Relaxed structures: AlP0.8125Sb0.1875/AlP on GaP(001)

Each layer is strained to the substrate's lattice, and an alloy is one quasirandom cell.

A superlattice of the two layers (Al48P44Sb4), relaxed in r2SCAN:
96
Lattice="7.6863 0 0 0 7.6863 0 0 0 33.6718" pbc="T T T"
Al 0 0.036 0.739
Al 0 3.807 0.739
Al 3.843 0.003 0.773
Al 3.843 3.84 0.773
P 1.906 0.036 2.133
P 5.78 0.036 2.133
P 1.906 3.807 2.133
P 5.78 3.807 2.133
Al 1.801 5.765 3.438
Al 5.885 5.765 3.438
Al 1.931 1.922 3.579
Al 5.755 1.922 3.579
P 0 1.922 4.936
P 0 5.765 4.929
P 3.843 1.922 5.006
Sb 3.843 5.765 4.994
Al 0 0.004 6.311
Al 0 3.839 6.311
Al 3.843 0.13 6.533
Al 3.843 3.713 6.533
P 1.842 0.019 7.796
P 5.844 0.019 7.796
P 1.842 3.824 7.796
P 5.844 3.824 7.796
Al 1.762 1.922 9.186
Al 5.925 1.922 9.186
Al 1.783 5.765 9.164
Al 5.903 5.765 9.164
P 0 1.922 10.709
Sb 3.843 1.922 10.713
P 0 5.765 10.705
Sb 3.843 5.765 10.715
Al 0 0.02 12.097
Al 0 3.823 12.097
Al 3.843 -0.001 12.415
Al 3.843 3.844 12.415
P 1.826 0.029 13.624
P 5.86 0.029 13.624
P 1.826 3.814 13.624
P 5.86 3.814 13.624
Al 1.744 5.765 14.942
Al 5.942 5.765 14.942
Al 1.876 1.922 15.063
Al 5.81 1.922 15.063
P 3.843 1.922 16.417
Sb 3.843 5.765 16.417
P 0 1.922 16.492
P 0 5.765 16.501
Al 0 0.008 17.873
Al 0 3.835 17.873
Al 3.843 0.137 17.952
Al 3.843 3.706 17.952
P 1.902 0.026 19.289
P 5.784 0.026 19.289
P 1.902 3.817 19.289
P 5.784 3.817 19.289
Al 1.927 5.765 20.641
Al 5.759 5.765 20.641
Al 1.895 1.922 20.691
Al 5.791 1.922 20.691
P 3.843 1.922 22.036
P 0 5.765 22.021
P 3.843 5.765 22.027
P 0 1.922 22.084
Al 3.843 3.845 23.412
Al 0 3.858 23.425
Al 0 7.672 23.425
Al 3.843 7.685 23.412
P 1.925 3.848 24.795
P 5.762 3.848 24.795
P 1.925 7.682 24.795
P 5.762 7.682 24.795
Al 1.922 1.922 26.169
Al 5.765 1.922 26.169
Al 1.924 5.765 26.174
Al 5.763 5.765 26.174
P 0 1.922 27.548
P 3.843 1.922 27.547
P 0 5.765 27.548
P 3.843 5.765 27.546
Al 0 3.844 28.926
Al 3.843 3.847 28.921
Al 0 7.685 28.926
Al 3.843 7.683 28.921
P 1.925 3.849 30.3
P 5.761 3.849 30.3
P 1.925 7.68 30.3
P 5.761 7.68 30.3
Al 1.935 1.922 31.663
Al 5.751 1.922 31.663
Al 1.921 5.765 31.688
Al 5.765 5.765 31.688
P 0 1.922 33.006
P 3.843 1.922 33.059
P 0 5.765 33.074
P 3.843 5.765 33.071
